Relaxed point defects in Ag2HgGeTe3S (Cm)

Each is one defect in a periodic cell, named by the atoms that it adds and removes. Nearby atoms may have rearranged, and its site needn't be the most stable one. Unless it was free, the lattice is the bulk crystal's, which may come from another functional.

Ti in place of one Ag atom (Ag11Ge6Hg6S6Te18Ti, charge +1, atomic moments summing to 1.5 μB), loosely relaxed in r2SCAN+rVV10:
48
Lattice="-4.2709 -8.7653 6.0591 4.2709 -8.7653 -6.0591 8.8581 -4.3827 6.0009" pbc="T T T"
Hg 5.917 -8.85 -2.904
S 4.172 -13.144 -1.55
Te 8.083 -13.174 -1.181
Te 3.786 -8.806 -1.101
Ag 4.246 -15.116 -0.05
Ag 8.755 -10.68 -0.109
Ag 4.375 -6.302 -0.027
Ag 4.481 -11.288 0.054
Ag 0.054 -10.559 0.067
Te 6.4 -15.511 1.606
Te 1.993 -15.253 1.619
Te 10.776 -15.188 1.583
Te 2.172 -11.155 1.644
Te 10.842 -11.096 1.613
Te 6.513 -6.725 1.63
Te 2.095 -6.413 1.615
Te 2.041 -2.384 1.63
Te 6.589 -10.794 1.674
Hg 5.982 -13.147 3.048
Hg 1.702 -8.767 3.034
Hg 5.819 -4.375 2.958
Hg 10.595 -17.56 3.079
Hg 10.521 -8.659 3.141
Ge 6.15 -17.55 3.215
Ge 1.743 -13.166 3.242
Ge 10.587 -13.192 3.249
Ge 1.745 -4.408 3.247
Ge 6.21 -8.745 3.252
S 4.262 -17.552 4.404
S 8.672 -13.158 4.385
S 4.31 -8.788 4.411
S -0.116 -13.15 4.481
Te 8.326 -17.466 4.826
Te 3.83 -13.189 4.849
Te -0.429 -8.832 4.846
Te 8.323 -8.681 4.857
Ag 8.852 -11.22 5.905
Ag 4.483 -10.707 5.947
Ti 8.676 -19.919 5.952
Ag 4.456 -15.668 5.984
Ag 4.356 -6.919 6.009
Ag 8.729 -6.146 6.033
Ag 0.064 -11.287 6.12
Te 6.589 -15.154 7.604
Te 6.62 -11.113 7.605
Te 2.259 -10.815 7.667
Ge 6.36 -13.122 9.238
S 4.461 -13.028 10.509

Ti in place of one Ag atom (Ag11Ge6Hg6S6Te18Ti, charge -1), relaxed in r2SCAN+rVV10:
48
Lattice="-4.2709 -8.7653 6.0591 4.2709 -8.7653 -6.0591 8.8581 -4.3827 6.0009" pbc="T T T"
Hg 5.868 -9.093 -2.581
S 4.254 -13.07 -1.606
Te 8.175 -13.18 -1.235
Te 3.595 -8.77 -1.083
Ag 3.924 -15.171 -0.274
Ag 8.795 -10.661 -0.163
Ag 0.225 -10.593 -0.109
Ag 4.514 -11.228 0.039
Ag 4.395 -6.266 0.058
Te 6.054 -15.515 1.499
Te 10.649 -15.346 1.599
Te 2.06 -6.441 1.6
Te 2.089 -2.382 1.59
Te 2.22 -11.142 1.672
Te 10.79 -11.03 1.707
Te 6.62 -10.74 1.696
Te 6.559 -6.599 1.683
Te 1.951 -15.413 1.781
Hg 5.854 -13.169 2.892
Hg 6.035 -4.13 3.013
Hg 10.608 -8.464 3.133
Ge 10.495 -13.288 3.171
Ge 1.759 -13.179 3.235
Hg 1.847 -8.762 3.169
Ge 1.84 -4.402 3.206
Ge 6.247 -8.663 3.257
Ge 6.107 -17.318 3.549
S 8.593 -13.169 4.307
S 3.951 -17.561 4.411
S -0.088 -13.148 4.503
S 4.358 -8.733 4.458
Te -0.486 -8.889 4.643
Te 8.392 -8.595 4.831
Te 8.902 -17.662 4.921
Te 3.811 -13.17 4.856
Ag 8.848 -11.194 5.797
Ag 4.436 -15.701 5.954
Ag 4.428 -10.666 6.006
Ag 0.173 -11.194 6.079
Ag 4.117 -6.889 6.131
Ti 8.66 -19.867 6.186
Ag 8.69 -6.125 6.199
Te 6.74 -15.288 7.313
Te 6.625 -11.367 7.452
Te 2.234 -10.549 7.743
Hg 6.581 -9.107 8.967
Ge 6.082 -13.396 9.164
S 4.014 -12.838 10.961

Ti in place of one Ag atom (Ag11Ge6Hg6S6Te18Ti, charge -3), relaxed in r2SCAN+rVV10:
48
Lattice="-4.2709 -8.7653 6.0591 4.2709 -8.7653 -6.0591 8.8581 -4.3827 6.0009" pbc="T T T"
Hg 5.705 -9.039 -2.815
S 4.395 -13.071 -1.515
Te 8.247 -13.092 -1.244
Te 3.593 -8.748 -1.119
Ag 4.158 -15.176 -0.154
Ag 8.68 -10.483 -0.187
Ag 0.241 -10.716 -0.073
Ag 4.398 -6.295 0.001
Ag 4.515 -11.135 0.065
Te 1.84 -15.606 1.435
Te 2.018 -2.417 1.548
Te 6.215 -15.49 1.64
Te 10.772 -10.888 1.573
Te 6.569 -6.602 1.644
Te 2.106 -6.444 1.62
Te 10.687 -15.366 1.675
Te 2.253 -11.244 1.681
Te 6.617 -10.773 1.741
Hg 1.836 -8.877 3.012
Hg -1.981 -4.761 3.005
Hg 6.123 -4.138 2.978
Hg 5.994 -13.191 3.139
Ge 10.505 -13.2 3.101
Ge 6.262 -8.658 3.236
Hg 10.79 -8.489 3.214
Ge 1.926 -4.403 3.216
Ge 1.743 -13.361 3.3
Ge 6.007 -17.337 3.676
S 3.747 -17.463 4.329
S 8.659 -13.214 4.372
S 4.355 -8.62 4.407
Te -0.446 -8.789 4.558
Te 8.906 -17.647 4.655
S -0.143 -13.022 4.662
Te 8.412 -8.659 4.757
Te 3.913 -13.057 4.966
Ag 4.448 -15.685 5.898
Ag 8.857 -11.216 5.859
Ti 8.579 -19.842 5.97
Ag 4.335 -10.486 6.012
Ag 0.124 -10.99 6.117
Ag 4.219 -6.805 6.128
Ag 8.598 -6.218 6.088
Te 6.729 -15.32 7.318
Te 6.554 -11.322 7.392
Te 2.19 -10.495 7.78
Ge 6.094 -13.381 9.114
S 3.861 -12.925 10.887

Ti in place of one Ag atom (Ag11Ge6Hg6S6Te18Ti, charge -2, atomic moments summing to 0.8 μB), relaxed in r2SCAN+rVV10:
48
Lattice="-4.2709 -8.7653 6.0591 4.2709 -8.7653 -6.0591 8.8581 -4.3827 6.0009" pbc="T T T"
Hg 5.782 -9.024 -2.774
S 4.341 -13.089 -1.585
Te 8.223 -13.136 -1.234
Te 3.602 -8.742 -1.132
Ag 4.092 -15.175 -0.198
Ag 8.696 -10.57 -0.16
Ag 0.223 -10.65 -0.132
Ag 4.471 -11.182 -0.005
Ag 4.411 -6.264 0.024
Te 2.074 -2.398 1.542
Te 6.173 -15.528 1.596
Te 10.78 -10.993 1.588
Te 2.096 -6.43 1.603
Te 1.969 -15.354 1.7
Te 10.687 -15.373 1.658
Te 2.218 -11.133 1.679
Te 6.56 -10.749 1.694
Te 6.567 -6.58 1.673
Hg 5.924 -13.183 2.983
Hg 6.13 -4.121 3.049
Ge 10.502 -13.233 3.107
Hg 1.82 -8.769 3.143
Hg 10.646 -8.523 3.074
Ge 6.247 -8.655 3.235
Ge 1.91 -4.389 3.206
Ge 1.761 -13.176 3.257
Ge 6.036 -17.352 3.661
S 8.633 -13.164 4.316
S 3.808 -17.522 4.374
S 4.362 -8.684 4.439
S -0.098 -13.101 4.523
Te -0.499 -8.847 4.634
Te 8.916 -17.623 4.769
Te 8.408 -8.61 4.771
Te 3.825 -13.106 4.886
Ag 8.896 -11.175 5.788
Ag 4.426 -15.689 5.911
Ag 4.403 -10.57 6.04
Ti 8.684 -19.834 6.097
Ag 0.176 -11.13 6.085
Ag 4.201 -6.844 6.122
Ag 8.641 -6.181 6.149
Te 6.733 -15.31 7.276
Te 6.634 -11.379 7.383
Te 2.218 -10.528 7.773
Hg 6.709 -9.198 9.016
Ge 6.064 -13.394 9.116
S 3.977 -12.876 10.946

Ti in place of one Ag atom (Ag11Ge6Hg6S6Te18Ti, atomic moments summing to 0.8 μB), loosely relaxed in r2SCAN+rVV10:
48
Lattice="-4.2709 -8.7653 6.0591 4.2709 -8.7653 -6.0591 8.8581 -4.3827 6.0009" pbc="T T T"
Hg 5.923 -8.948 -2.836
S 4.17 -13.119 -1.588
Te 8.08 -13.163 -1.198
Te 3.781 -8.765 -1.088
Ag 4.088 -15.142 -0.138
Ag 0.209 -10.686 -0.079
Ag 8.741 -10.666 -0.127
Ag 4.503 -11.265 0.016
Ag 4.44 -6.259 0.032
Te 6.26 -15.494 1.586
Te 1.901 -15.281 1.631
Te 10.672 -15.212 1.634
Te 2.121 -6.407 1.6
Te 2.095 -2.375 1.602
Te 2.234 -11.158 1.65
Te 10.718 -10.969 1.742
Te 6.587 -10.773 1.693
Te 6.58 -6.658 1.671
Hg 6.018 -13.129 3.096
Hg 1.783 -8.762 3.088
Hg 10.512 -8.425 3.132
Hg 5.962 -4.308 3.101
Ge 6.103 -17.556 3.161
Ge 10.567 -13.174 3.246
Ge 1.754 -4.406 3.225
Ge 1.763 -13.153 3.251
Ge 6.251 -8.7 3.263
S 4.234 -17.53 4.391
S 8.677 -13.152 4.424
S 4.351 -8.769 4.43
S -0.103 -13.162 4.478
Te 8.313 -17.531 4.7
Te -0.431 -8.833 4.725
Te 3.836 -13.198 4.872
Te 8.352 -8.637 4.87
Ag 8.844 -11.183 5.917
Ag 4.533 -15.69 6.024
Ag 0.091 -11.216 6.009
Ag 4.537 -10.704 5.952
Ag 4.24 -6.896 6.034
Ti 8.505 -19.826 6.131
Ag 8.691 -6.17 6.179
Te 6.765 -15.173 7.448
Te 6.621 -11.298 7.592
Te 2.243 -10.808 7.63
Hg 6.338 -8.956 8.965
Ge 6.058 -13.33 9.319
S 3.833 -12.862 11.002

Ti in place of one Ag atom (Ag11Ge6Hg6S6Te18Ti, charge +2, atomic moments summing to 0.8 μB), relaxed in r2SCAN+rVV10:
48
Lattice="-4.2709 -8.7653 6.0591 4.2709 -8.7653 -6.0591 8.8581 -4.3827 6.0009" pbc="T T T"
Hg 5.941 -8.988 -2.819
S 4.14 -13.136 -1.529
Te 8.041 -13.185 -1.186
Te 3.798 -8.75 -1.076
Ag 8.796 -10.732 -0.093
Ag 4.148 -15.126 -0.03
Ag 4.486 -11.251 0.047
Ag 0.062 -10.614 -0.038
Ag 4.39 -6.225 0.041
Te 10.749 -15.161 1.525
Te 6.346 -15.543 1.602
Te 2.155 -11.166 1.6
Te 10.885 -11.071 1.644
Te 6.547 -6.727 1.635
Te 2.086 -6.425 1.618
Te 2.025 -2.41 1.606
Te 1.916 -15.291 1.67
Te 6.61 -10.801 1.666
Hg 5.727 -4.394 2.917
Hg 10.664 -17.534 3.002
Hg 5.938 -13.147 3.005
Hg 1.753 -8.793 3.034
Ge 6.123 -17.59 3.203
Ge 10.632 -13.212 3.246
Ge 1.734 -13.133 3.241
Ge 6.214 -8.75 3.241
Hg 10.519 -8.564 3.167
Ge 1.702 -4.424 3.249
S 8.702 -13.156 4.339
S 4.266 -17.584 4.436
S 4.318 -8.805 4.41
S -0.124 -13.141 4.472
Te 8.347 -17.551 4.775
Te 3.818 -13.21 4.838
Te -0.379 -8.847 4.852
Te 8.324 -8.688 4.856
Ag 8.883 -11.241 5.876
Ag 4.51 -10.74 5.92
Ti 8.681 -19.955 5.986
Ag 4.488 -15.676 5.977
Ag 4.296 -6.927 5.996
Ag 8.718 -6.129 6.006
Ag 0.088 -11.306 6.149
Te 6.623 -15.132 7.573
Te 6.644 -11.112 7.577
Te 2.29 -10.844 7.673
Ge 6.437 -13.103 9.231
S 4.522 -12.977 10.512

Mn in place of one Ag atom (Ag11Ge6Hg6MnS6Te18, charge +4, atomic moments summing to 3.8 μB), relaxed in r2SCAN+rVV10:
48
Lattice="-4.2709 -8.7653 6.0591 4.2709 -8.7653 -6.0591 8.8581 -4.3827 6.0009" pbc="T T T"
Hg 5.931 -8.832 -2.968
S 4.105 -13.158 -1.586
Te 8.085 -13.156 -1.168
Te 3.834 -8.764 -1.125
Ag 4.339 -15.034 -0.005
Ag 4.358 -11.288 -0.009
Ag 8.699 -10.66 -0.046
Ag 4.374 -6.248 -0.01
Te 6.468 -15.54 1.633
Te 2.046 -15.214 1.62
Te 10.83 -15.173 1.564
Te 2.092 -11.132 1.633
Te 10.837 -11.111 1.593
Te 6.467 -10.787 1.624
Te 6.49 -6.748 1.627
Te 2.098 -6.407 1.638
Te 2.063 -2.386 1.619
Hg 10.463 -17.536 3.019
Hg 5.979 -13.158 3.024
Hg 5.817 -4.39 2.964
Hg 1.746 -8.765 3.08
Hg 10.457 -8.696 3.058
Ge 10.603 -13.17 3.241
Ge 6.184 -17.576 3.269
Ge 1.743 -13.157 3.251
Ge 6.219 -8.771 3.293
Ge 1.724 -4.392 3.278
S 4.282 -17.549 4.429
S -0.151 -13.165 4.445
S 8.674 -13.121 4.35
S 4.31 -8.786 4.446
Te 3.854 -13.183 4.844
Te 8.323 -17.524 4.857
Te -0.364 -8.79 4.918
Te 8.337 -8.727 4.866
Mn 8.744 -20.028 5.982
Ag 4.455 -15.667 6.009
Ag 8.852 -14.957 5.986
Ag 0.075 -11.312 6.049
Ag 8.872 -11.268 5.961
Ag 4.473 -10.709 5.983
Ag 4.41 -6.894 6.007
Ag 8.789 -6.159 5.993
Te 6.586 -15.129 7.629
Te 6.62 -11.119 7.616
Te 2.22 -10.817 7.654
Ge 6.405 -13.111 9.308
S 4.471 -13.039 10.47

Mn in place of one Ag atom (Ag11Ge6Hg6MnS6Te18, charge +2, atomic moments summing to 3.8 μB), loosely relaxed in r2SCAN+rVV10:
48
Lattice="-4.2709 -8.7653 6.0591 4.2709 -8.7653 -6.0591 8.8581 -4.3827 6.0009" pbc="T T T"
Hg 5.896 -8.84 -2.964
S 4.127 -13.153 -1.576
Te 8.09 -13.161 -1.186
Te 3.81 -8.767 -1.121
Ag 8.759 -10.667 -0.059
Ag 4.325 -15.057 -0.009
Ag 4.418 -11.275 -0.004
Ag 0.029 -10.598 -0.008
Ag 4.404 -6.261 -0.011
Te 6.46 -15.527 1.646
Te 2.053 -15.214 1.626
Te 10.815 -15.179 1.573
Te 2.136 -11.128 1.633
Te 10.858 -11.113 1.622
Te 6.532 -10.795 1.639
Te 6.517 -6.717 1.648
Te 2.124 -6.41 1.632
Te 2.076 -2.386 1.627
Hg 10.453 -17.531 3.042
Hg 5.97 -13.139 3.033
Hg 1.661 -8.763 3.044
Hg 5.792 -4.389 2.956
Hg 10.423 -8.689 3.075
Ge 6.157 -17.584 3.236
Ge 10.592 -13.182 3.242
Ge 1.74 -13.134 3.251
Ge 6.208 -8.759 3.26
Ge 1.729 -4.403 3.265
S 4.273 -17.554 4.422
S 8.678 -13.129 4.373
S 4.306 -8.789 4.419
S -0.134 -13.155 4.459
Te 8.286 -17.509 4.85
Te 3.842 -13.189 4.848
Te -0.432 -8.792 4.904
Te 8.304 -8.735 4.868
Mn 8.754 -19.998 5.971
Ag 4.479 -15.671 5.999
Ag 8.871 -11.251 5.96
Ag 4.493 -10.698 5.969
Ag 4.402 -6.908 5.996
Ag 8.786 -6.182 5.999
Ag 0.089 -11.291 6.063
Te 6.609 -15.147 7.627
Te 6.619 -11.106 7.635
Te 2.244 -10.841 7.67
Ge 6.355 -13.121 9.277
S 4.448 -13.035 10.493

Mn in place of one Ag atom (Ag11Ge6Hg6MnS6Te18, atomic moments summing to 3.8 μB), loosely relaxed in r2SCAN+rVV10:
48
Lattice="-4.2709 -8.7653 6.0591 4.2709 -8.7653 -6.0591 8.8581 -4.3827 6.0009" pbc="T T T"
Hg 5.923 -8.831 -2.977
S 4.195 -13.143 -1.598
Te 8.137 -13.165 -1.176
Te 3.815 -8.771 -1.151
Ag 4.289 -15.084 -0.063
Ag 8.739 -10.662 -0.081
Ag 0.095 -10.618 -0.065
Ag 4.437 -11.265 -0.007
Ag 4.394 -6.268 -0.007
Te 6.412 -15.506 1.637
Te 2.025 -15.204 1.577
Te 10.784 -15.227 1.618
Te 2.163 -11.144 1.624
Te 10.819 -11.085 1.637
Te 6.521 -6.697 1.649
Te 2.117 -6.42 1.609
Te 2.114 -2.391 1.623
Te 6.546 -10.797 1.658
Hg 10.478 -17.63 3.027
Hg 10.447 -8.651 3.03
Hg 5.989 -13.135 3.082
Hg 1.689 -8.774 3.076
Hg 6.054 -4.353 3.14
Ge 6.127 -17.566 3.204
Ge 10.59 -13.184 3.221
Ge 1.767 -13.149 3.237
Ge 6.206 -8.744 3.238
Ge 1.795 -4.412 3.247
S 4.249 -17.539 4.403
S -0.106 -13.169 4.438
S 8.687 -13.119 4.38
S 4.312 -8.777 4.414
Te 8.266 -17.485 4.801
Te 8.325 -8.708 4.824
Te 3.831 -13.187 4.864
Te -0.448 -8.804 4.854
Ag 8.842 -11.209 5.932
Mn 8.651 -19.912 6.003
Ag 4.491 -15.684 6.027
Ag 0.091 -11.274 6.019
Ag 4.496 -10.673 5.986
Ag 4.367 -6.904 6.024
Ag 8.768 -6.237 6.079
Te 6.678 -15.197 7.545
Te 6.613 -11.163 7.627
Te 2.229 -10.816 7.653
Ge 6.18 -13.206 9.302
S 4.238 -12.983 10.727

Mn in place of one Ag atom (Ag11Ge6Hg6MnS6Te18, charge -2, atomic moments summing to 3.8 μB), loosely relaxed in r2SCAN+rVV10:
48
Lattice="-4.2709 -8.7653 6.0591 4.2709 -8.7653 -6.0591 8.8581 -4.3827 6.0009" pbc="T T T"
Hg 6.013 -8.865 -2.748
S 4.242 -13.124 -1.641
Te 8.133 -13.168 -1.274
Te 3.7 -8.752 -1.17
Ag 4.168 -15.139 -0.178
Ag 4.421 -11.236 -0.054
Ag 8.676 -10.673 -0.141
Ag 0.109 -10.559 0.016
Ag 4.396 -6.263 -0.009
Te 6.288 -15.53 1.575
Te 1.978 -15.3 1.594
Te 10.772 -15.292 1.649
Te 2.108 -6.441 1.586
Te 2.093 -2.336 1.577
Te 2.205 -11.103 1.655
Te 10.721 -11.068 1.671
Te 6.509 -10.78 1.652
Te 6.515 -6.649 1.662
Hg 6.067 -13.202 3.03
Hg 10.559 -8.56 3.034
Ge 1.814 -13.186 3.154
Ge 10.526 -13.222 3.18
Ge 6.289 -8.709 3.237
Ge 1.82 -4.395 3.153
Hg 6.16 -4.234 3.181
Ge 6.17 -17.541 3.329
Hg 2.043 -8.744 3.287
S 4.108 -17.549 4.38
S -0.057 -13.207 4.381
S 8.647 -13.132 4.373
S 4.442 -8.737 4.504
Te -0.316 -8.822 4.665
Te 3.859 -13.187 4.802
Te 8.394 -8.679 4.823
Te 8.576 -17.512 4.876
Ag 0.041 -11.255 5.913
Ag 4.427 -15.697 5.984
Ag 8.795 -11.227 5.969
Ag 4.404 -10.708 6.022
Mn 8.581 -19.861 6.094
Ag 4.312 -6.829 6.105
Ag 8.736 -6.185 6.076
Te 6.632 -15.181 7.452
Te 6.555 -11.304 7.579
Te 2.126 -10.755 7.618
Hg 6.391 -9.038 9.111
Ge 6.078 -13.287 9.415
S 3.932 -12.932 10.822

Mn in place of one Ag atom (Ag11Ge6Hg6MnS6Te18, charge -1, atomic moments summing to 4.5 μB), loosely relaxed in r2SCAN+rVV10:
48
Lattice="-4.2709 -8.7653 6.0591 4.2709 -8.7653 -6.0591 8.8581 -4.3827 6.0009" pbc="T T T"
Hg 5.975 -8.838 -3.017
S 4.149 -13.164 -1.677
Te 8.027 -13.185 -1.225
Te 3.854 -8.758 -1.19
Ag 4.232 -15.132 -0.144
Ag 4.397 -11.304 -0.064
Ag 8.708 -10.712 -0.116
Ag 0.055 -10.645 -0.028
Ag 4.392 -6.228 -0.013
Te 1.957 -15.238 1.487
Te 2.131 -2.378 1.54
Te 6.357 -15.488 1.618
Te 2.17 -11.127 1.586
Te 6.503 -10.787 1.631
Te 2.109 -6.437 1.559
Te 10.818 -15.26 1.67
Te 6.51 -6.642 1.662
Te 10.699 -11.005 1.774
Ge 6.137 -17.588 3.146
Ge 1.8 -13.164 3.137
Hg 6.066 -13.135 3.112
Hg 10.522 -8.457 3.108
Ge 10.596 -13.189 3.226
Hg 2.149 -8.756 3.224
Ge 6.301 -8.713 3.215
Ge 1.749 -4.425 3.159
Hg 6.105 -4.327 3.341
S 4.259 -17.579 4.37
S -0.062 -13.18 4.374
S 8.713 -13.13 4.415
S 4.469 -8.757 4.518
Te 8.257 -17.495 4.745
Te -0.151 -8.81 4.679
Te 3.828 -13.2 4.812
Te 8.351 -8.679 4.859
Ag 0.095 -11.24 5.913
Ag 4.444 -15.708 5.981
Ag 8.756 -11.209 6.002
Ag 4.473 -10.727 6.031
Mn 8.475 -19.803 6.125
Ag 4.381 -6.843 6.112
Ag 8.788 -6.164 6.059
Te 6.615 -15.1 7.512
Te 2.183 -10.87 7.648
Te 6.557 -11.359 7.663
Hg 6.195 -9.008 8.988
Ge 6.192 -13.314 9.547
S 3.867 -12.9 10.899

Mn in place of one Ag atom (Ag11Ge6Hg6MnS6Te18, charge +1, atomic moments summing to 4.5 μB), loosely relaxed in r2SCAN+rVV10:
48
Lattice="-4.2709 -8.7653 6.0591 4.2709 -8.7653 -6.0591 8.8581 -4.3827 6.0009" pbc="T T T"
Hg 5.905 -8.832 -2.963
S 4.176 -13.14 -1.583
Te 8.116 -13.147 -1.182
Te 3.801 -8.757 -1.143
Ag 8.762 -10.652 -0.076
Ag 4.331 -15.059 -0.023
Ag 4.424 -11.251 -0.007
Ag 0.04 -10.601 -0.019
Ag 4.402 -6.261 -0.009
Te 6.47 -15.508 1.637
Te 2.061 -15.206 1.613
Te 10.826 -15.173 1.571
Te 2.147 -11.119 1.628
Te 10.858 -11.106 1.611
Te 6.548 -10.788 1.636
Te 6.525 -6.709 1.644
Te 2.128 -6.408 1.626
Te 2.099 -2.375 1.627
Hg 5.979 -13.125 3.03
Hg 5.888 -4.369 3.004
Hg 10.492 -17.529 3.052
Hg 1.66 -8.754 3.051
Hg 10.458 -8.684 3.082
Ge 6.148 -17.562 3.208
Ge 10.595 -13.172 3.225
Ge 1.755 -13.127 3.237
Ge 6.2 -8.753 3.234
Ge 1.771 -4.396 3.253
S 4.275 -17.536 4.407
S 8.689 -13.124 4.365
S 4.312 -8.78 4.411
S -0.106 -13.146 4.456
Te 8.284 -17.508 4.831
Te 3.844 -13.186 4.837
Te 8.304 -8.725 4.847
Te -0.454 -8.786 4.889
Ag 8.873 -11.235 5.949
Mn 8.758 -19.989 5.969
Ag 4.483 -15.665 6.002
Ag 4.505 -10.699 5.951
Ag 4.414 -6.892 5.987
Ag 8.804 -6.192 6.009
Ag 0.104 -11.276 6.062
Te 6.616 -15.143 7.618
Te 6.622 -11.106 7.632
Te 2.261 -10.818 7.663
Ge 6.347 -13.121 9.26
S 4.444 -13.039 10.496

Mn in place of one Ag atom (Ag11Ge6Hg6MnS6Te18, charge +3, atomic moments summing to 4.5 μB), loosely relaxed in r2SCAN+rVV10:
48
Lattice="-4.2709 -8.7653 6.0591 4.2709 -8.7653 -6.0591 8.8581 -4.3827 6.0009" pbc="T T T"
Hg 5.916 -8.835 -2.974
S 4.092 -13.16 -1.573
Te 8.078 -13.15 -1.191
Te 3.832 -8.772 -1.125
Ag 8.731 -10.654 -0.051
Ag 4.352 -15.048 -0.004
Ag 4.385 -11.286 -0.006
Ag 0.004 -10.583 -0.006
Ag 4.39 -6.258 -0.02
Te 6.479 -15.533 1.649
Te 2.066 -15.214 1.622
Te 10.833 -15.173 1.57
Te 2.113 -11.134 1.634
Te 10.848 -11.124 1.605
Te 6.5 -10.79 1.633
Te 6.496 -6.726 1.639
Te 2.114 -6.4 1.642
Te 2.076 -2.391 1.628
Hg 5.752 -4.387 2.931
Hg 10.44 -17.527 3.027
Hg 5.956 -13.153 3.024
Hg 1.72 -8.764 3.066
Hg 10.416 -8.711 3.054
Ge 10.601 -13.179 3.246
Ge 1.722 -13.147 3.246
Ge 6.183 -17.584 3.257
Ge 6.224 -8.764 3.286
Ge 1.703 -4.396 3.278
S 4.286 -17.546 4.42
S -0.162 -13.162 4.45
S 8.68 -13.122 4.363
S 4.32 -8.785 4.444
Te 3.831 -13.186 4.839
Te 8.308 -17.515 4.861
Te -0.387 -8.793 4.921
Te 8.326 -8.725 4.873
Mn 8.764 -20.016 5.973
Ag 4.455 -15.663 6.001
Ag 8.877 -11.253 5.959
Ag 4.488 -10.713 5.978
Ag 4.419 -6.885 5.995
Ag 8.801 -6.16 5.995
Ag 0.091 -11.307 6.054
Te 6.589 -15.144 7.627
Te 6.625 -11.113 7.629
Te 2.238 -10.838 7.665
Ge 6.388 -13.122 9.295
S 4.47 -13.03 10.482
